Relaxed structures: Si0.03125Ge0.96875/Si on Si0.375Ge0.625(001)

Each layer is strained to the substrate's lattice, and an alloy is one quasirandom cell.

A superlattice of the two layers (Ge46Si50), relaxed in r2SCAN:
96
Lattice="7.8743 0 0 0 7.8743 0 0 0 33.0808" pbc="T T T"
Si 0 0 0.69
Ge 3.937 0 0.689
Ge 0 3.937 0.69
Ge 3.937 3.937 0.689
Ge 1.94 0 2.097
Ge 5.934 0 2.097
Ge 1.969 3.937 2.123
Ge 5.906 3.937 2.123
Ge 1.965 1.963 3.542
Ge 5.91 1.963 3.542
Ge 1.965 5.912 3.542
Ge 5.91 5.912 3.542
Ge 0 1.968 4.976
Ge 3.937 1.964 4.97
Ge 0 5.906 4.976
Ge 3.937 5.91 4.97
Ge 0 0 6.405
Ge 3.937 0 6.405
Ge 0 3.937 6.404
Ge 3.937 3.937 6.405
Ge 1.968 0 7.834
Ge 5.906 0 7.834
Ge 1.964 3.937 7.84
Ge 5.911 3.937 7.84
Ge 1.963 1.965 9.268
Ge 5.911 1.965 9.268
Ge 1.963 5.91 9.268
Ge 5.911 5.91 9.268
Ge 0 1.941 10.713
Ge 3.937 1.968 10.689
Ge 0 5.933 10.713
Ge 3.937 5.906 10.689
Si 0 0 12.117
Ge 3.937 0 12.117
Ge 0 3.937 12.117
Ge 3.937 3.937 12.117
Ge 1.94 0 13.521
Ge 5.934 0 13.521
Ge 1.968 3.937 13.546
Ge 5.907 3.937 13.546
Ge 1.964 1.963 14.966
Ge 5.911 1.963 14.966
Ge 1.964 5.912 14.966
Ge 5.911 5.912 14.966
Ge 0 1.968 16.407
Ge 3.937 1.961 16.396
Ge 0 5.906 16.407
Ge 3.937 5.913 16.396
Si 0 0 17.781
Si 3.937 0 17.779
Si 0 3.937 17.779
Si 3.937 3.937 17.767
Si 1.969 0 19.103
Si 5.905 0 19.103
Si 1.971 3.937 19.098
Si 5.903 3.937 19.098
Si 1.969 1.969 20.432
Si 5.905 1.969 20.432
Si 1.969 5.905 20.432
Si 5.905 5.905 20.432
Si 0 1.969 21.762
Si 3.937 1.969 21.763
Si 0 5.905 21.762
Si 3.937 5.905 21.763
Si 0 0 23.093
Si 3.937 0 23.094
Si 0 3.937 23.094
Si 3.937 3.937 23.094
Si 1.969 0 24.425
Si 5.906 0 24.425
Si 1.969 3.937 24.425
Si 5.906 3.937 24.425
Si 1.969 1.969 25.756
Si 5.905 1.969 25.756
Si 1.969 5.905 25.756
Si 5.905 5.905 25.756
Si 0 1.969 27.086
Si 3.937 1.97 27.089
Si 0 5.905 27.086
Si 3.937 5.904 27.089
Si 0 0 28.416
Si 3.937 0 28.417
Si 0 3.937 28.418
Si 3.937 3.937 28.424
Si 1.968 0 29.747
Si 5.906 0 29.747
Si 1.965 3.937 29.754
Si 5.909 3.937 29.754
Si 1.964 1.965 31.082
Si 5.91 1.965 31.082
Si 1.964 5.91 31.082
Si 5.91 5.91 31.082
Si 0 1.945 32.418
Si 3.937 1.968 32.397
Si 0 5.929 32.418
Si 3.937 5.907 32.397
